Relaxed crystal structures

KNdSiS4 (P21), relaxed in r2SCAN+rVV10:
{"group": "P2_1", "cell": {"a": 6.492, "b": 6.613, "c": 8.55, "beta": 107.75}, "sites": [["K", "2a", 0.2238, 0, 0.4327], ["Nd", "2a", 0.2709, 0.0155, 0.9487], ["Si", "2a", 0.285, 0.4877, 0.1857], ["S", "2a", 0.0903, 0.4871, 0.3411], ["S", "2a", 0.097, 0.4501, 0.9352], ["S", "2a", 0.4817, 0.7509, 0.2188], ["S", "2a", 0.4829, 0.7507, 0.7672]]}

KAlSi2S6 (P1), relaxed in r2SCAN+rVV10:
{"group": "P1", "cell": {"a": 6.281, "b": 6.098, "c": 6.227, "alpha": 100.88, "beta": 101.49, "gamma": 98.07}, "sites": [["K", "1a", 0, 0, 0], ["Al", "1a", 0.6071, 0.4748, 0.201], ["Si", "1a", 0.1886, 0.6308, 0.4589], ["Si", "1a", 0.4644, 0.2052, 0.6112], ["S", "1a", 0.1534, 0.3203, 0.576], ["S", "1a", 0.5641, 0.1432, 0.306], ["S", "1a", 0.2761, 0.5849, 0.147], ["S", "1a", 0.884, 0.7459, 0.4326], ["S", "1a", 0.4144, 0.8909, 0.7236], ["S", "1a", 0.7185, 0.4166, 0.8744]]}

K2ZnSi5S12 (P1), relaxed in r2SCAN+rVV10:
{"group": "P1", "cell": {"a": 7.858, "b": 7.901, "c": 8.051, "alpha": 72.78, "beta": 74.46, "gamma": 72.8}, "sites": [["K", "1a", 0, 0, 0], ["K", "1a", 0.4969, 0.4815, 0.4895], ["Zn", "1a", 0.0318, 0.1543, 0.4391], ["Si", "1a", 0.5265, 0.6641, 0.93], ["Si", "1a", 0.438, -0.003, 0.175], ["Si", "1a", 0.9508, 0.5071, 0.6744], ["Si", "1a", 0.1716, 0.4274, 0.0175], ["Si", "1a", 0.673, 0.9286, 0.5279], ["S", "1a", 0.3724, 0.198, 0.9397], ["S", "1a", 0.8606, 0.6957, 0.4437], ["S", "1a", 0.9435, 0.3638, 0.1927], ["S", "1a", 0.4332, 0.8488, 0.7025], ["S", "1a", 0.2264, 0.8993, 0.3513], ["S", "1a", 0.7151, 0.4279, 0.8574], ["S", "1a", 0.1375, 0.278, 0.6087], ["S", "1a", 0.6406, 0.7751, 0.0774], ["S", "1a", 0.5949, 0.1065, 0.2845], ["S", "1a", 0.0964, 0.6275, 0.7834], ["S", "1a", 0.2956, 0.5822, 0.1157], ["S", "1a", 0.772, 0.0801, 0.6332]]}

K2BeSi5S12 (P1), relaxed in r2SCAN+rVV10:
{"group": "P1", "cell": {"a": 7.812, "b": 7.863, "c": 7.877, "alpha": 73.26, "beta": 73.69, "gamma": 73.07}, "sites": [["K", "1a", 0, 0, 0], ["K", "1a", 0.4964, 0.4813, 0.4969], ["Be", "1a", 0.0245, 0.162, 0.4423], ["Si", "1a", 0.5225, 0.6655, 0.9403], ["Si", "1a", 0.4309, 0.0053, 0.186], ["Si", "1a", 0.9485, 0.5043, 0.6748], ["Si", "1a", 0.1659, 0.4249, 0.0307], ["Si", "1a", 0.6793, 0.9336, 0.5317], ["S", "1a", 0.3706, 0.2002, 0.943], ["S", "1a", 0.861, 0.6977, 0.4431], ["S", "1a", 0.9403, 0.3514, 0.2163], ["S", "1a", 0.4349, 0.855, 0.7107], ["S", "1a", 0.2081, 0.9248, 0.3693], ["S", "1a", 0.71, 0.4278, 0.8654], ["S", "1a", 0.1295, 0.2746, 0.5976], ["S", "1a", 0.6335, 0.7763, 0.0938], ["S", "1a", 0.5969, 0.1137, 0.289], ["S", "1a", 0.0942, 0.6214, 0.7913], ["S", "1a", 0.2868, 0.5856, 0.1297], ["S", "1a", 0.7901, 0.0845, 0.6312]]}

K2Si5S11 (P1), relaxed in r2SCAN+rVV10:
{"group": "P1", "cell": {"a": 5.999, "b": 8.262, "c": 9.596, "alpha": 72.8, "beta": 113.41, "gamma": 107.35}, "sites": [["K", "1a", 0, 0, 0], ["K", "1a", 0.7168, 0.6749, 0.4242], ["Si", "1a", 0.7467, 0.5154, 0.9024], ["Si", "1a", 0.4746, 0.1035, 0.3765], ["Si", "1a", 0.3137, 0.7595, 0.8536], ["Si", "1a", 0.0343, 0.3328, 0.2906], ["Si", "1a", 0.3777, 0.2012, 0.6644], ["S", "1a", 0.5252, 0.2569, 0.8938], ["S", "1a", 0.2556, 0.8661, 0.3692], ["S", "1a", 0.022, 0.5277, 0.8087], ["S", "1a", 0.7646, 0.1, 0.2969], ["S", "1a", 0.5719, 0.7249, 0.7603], ["S", "1a", 0.306, 0.3149, 0.2097], ["S", "1a", 0.1213, 0.9593, 0.6799], ["S", "1a", 0.8724, 0.5473, 0.1376], ["S", "1a", 0.6693, 0.1929, 0.5969], ["S", "1a", 0.4602, 0.8141, 0.0653], ["S", "1a", 0.1997, 0.4113, 0.5111]]}

K2Si5S11 (P1), relaxed in r2SCAN+rVV10:
{"group": "P1", "cell": {"a": 6.222, "b": 6.049, "c": 11.296, "alpha": 79.5, "beta": 92.69, "gamma": 99.46}, "sites": [["K", "1a", 0, 0, 0], ["K", "1a", 0.7868, 0.6015, 0.6247], ["Si", "1a", 0.6674, 0.4016, 0.2555], ["Si", "1a", 0.2237, 0.6099, 0.3415], ["Si", "1a", 0.3357, 0.0865, 0.4853], ["Si", "1a", 0.5341, 0.0133, 0.784], ["Si", "1a", 0.6001, 0.4681, 0.9399], ["S", "1a", 0.5057, 0.2466, 0.1157], ["S", "1a", 0.0069, 0.496, 0.2034], ["S", "1a", 0.5478, 0.706, 0.2745], ["S", "1a", 0.1134, 0.9162, 0.3654], ["S", "1a", 0.665, 0.1745, 0.4251], ["S", "1a", 0.2095, 0.3843, 0.5098], ["S", "1a", 0.3091, 0.8613, 0.6512], ["S", "1a", 0.8386, 0.0778, 0.7214], ["S", "1a", 0.3805, 0.2934, 0.8187], ["S", "1a", 0.9196, 0.5168, 0.907], ["S", "1a", 0.4603, 0.7711, 0.9488]]}

KSi3AsS5 (P1), relaxed in r2SCAN+rVV10:
{"group": "P1", "cell": {"a": 6.237, "b": 6.306, "c": 6.133, "alpha": 99.75, "beta": 100.34, "gamma": 101.54}, "sites": [["K", "1a", 0, 0, 0], ["Si", "1a", 0.6204, 0.4638, 0.2038], ["Si", "1a", 0.205, 0.6055, 0.4719], ["Si", "1a", 0.4504, 0.1994, 0.6207], ["As", "1a", 0.1128, 0.2805, 0.5794], ["S", "1a", 0.5742, 0.1567, 0.3093], ["S", "1a", 0.3255, 0.5896, 0.1597], ["S", "1a", 0.8964, 0.7244, 0.4099], ["S", "1a", 0.4278, 0.8846, 0.7254], ["S", "1a", 0.7296, 0.4112, 0.8909]]}

K2Si5S11 (P1), relaxed in r2SCAN:
{"group": "P1", "cell": {"a": 6.053, "b": 8.382, "c": 9.732, "alpha": 72.51, "beta": 113.98, "gamma": 107.56}, "sites": [["K", "1a", 0, 0, 0], ["K", "1a", 0.7084, 0.6866, 0.4203], ["Si", "1a", 0.74, 0.5223, 0.898], ["Si", "1a", 0.4651, 0.1099, 0.3742], ["Si", "1a", 0.3092, 0.7676, 0.8512], ["Si", "1a", 0.0225, 0.3354, 0.2866], ["Si", "1a", 0.3733, 0.2076, 0.6594], ["S", "1a", 0.5221, 0.2663, 0.8853], ["S", "1a", 0.2503, 0.8743, 0.3677], ["S", "1a", 0.0145, 0.5406, 0.8054], ["S", "1a", 0.7504, 0.1074, 0.2938], ["S", "1a", 0.5634, 0.7298, 0.7601], ["S", "1a", 0.2907, 0.3162, 0.2076], ["S", "1a", 0.121, 0.9674, 0.6778], ["S", "1a", 0.8629, 0.548, 0.1325], ["S", "1a", 0.6608, 0.1992, 0.5921], ["S", "1a", 0.458, 0.8212, 0.0609], ["S", "1a", 0.1906, 0.4126, 0.5053]]}

K2Si5S11 (P1), relaxed in r2SCAN+rVV10:
{"group": "P1", "cell": {"a": 6.036, "b": 6.491, "c": 11.405, "alpha": 78.03, "beta": 94.95, "gamma": 98.35}, "sites": [["K", "1a", 0.077, 0.462, 0.154], ["K", "1a", 0.4133, 0.2799, 0.715], ["Si", "1a", 0.8396, 0.8217, 0.8168], ["Si", "1a", 0.6916, 0.954, 0.0152], ["Si", "1a", 0.989, 0.7743, 0.5977], ["Si", "1a", 0.7947, 0.8678, 0.3144], ["Si", "1a", 0.3317, 0.0733, 0.4016], ["S", "1a", 1.0285, 0.9239, -0.0361], ["S", "1a", 0.6286, 0.2521, 0.0087], ["S", "1a", 0.6233, 0.7135, 0.1773], ["S", "1a", 0.1305, 0.9483, 0.2567], ["S", "1a", 0.6705, 0.142, 0.3426], ["S", "1a", 0.2421, 0.3436, 0.4315], ["S", "1a", 0.7757, 0.6256, 0.4731], ["S", "1a", 0.3318, 0.8202, 0.5619], ["S", "1a", 0.8896, 0.045, 0.6514], ["S", "1a", 0.9355, 0.549, 0.7638], ["S", "1a", 0.5107, 0.7938, 0.8764]]}

K2Si5S11 (P1), relaxed in r2SCAN+rVV10:
{"group": "P1", "cell": {"a": 9.3, "b": 9.191, "c": 8.015, "alpha": 90.75, "beta": 53.95, "gamma": 119.6}, "sites": [["K", "1a", 0.924, 0.077, 0.46], ["K", "1a", 0.4069, 0.7267, 0.4648], ["Si", "1a", 0.2574, 0.5806, 0.1169], ["Si", "1a", 0.5576, 0.434, 0.0879], ["Si", "1a", 0.4361, 0.027, 0.0909], ["Si", "1a", 0.8409, 0.3147, 0.0952], ["Si", "1a", 0.2922, 0.0996, 0.5752], ["S", "1a", 0.1703, 0.4147, -0.0523], ["S", "1a", 0.5896, 0.6587, -0.0462], ["S", "1a", 0.3594, 0.8401, -0.0574], ["S", "1a", 0.8802, 0.5468, -0.0292], ["S", "1a", 0.4491, 0.2402, -0.0366], ["S", "1a", 0.7502, 0.1075, -0.0286], ["S", "1a", 0.3273, 0.3331, 0.4457], ["S", "1a", 0.181, 0.9006, 0.4474], ["S", "1a", 0.6138, 0.1857, 0.4502], ["S", "1a", 0.0315, 0.4688, 0.4518], ["S", "1a", 0.0653, -0.015, 0.9099]]}
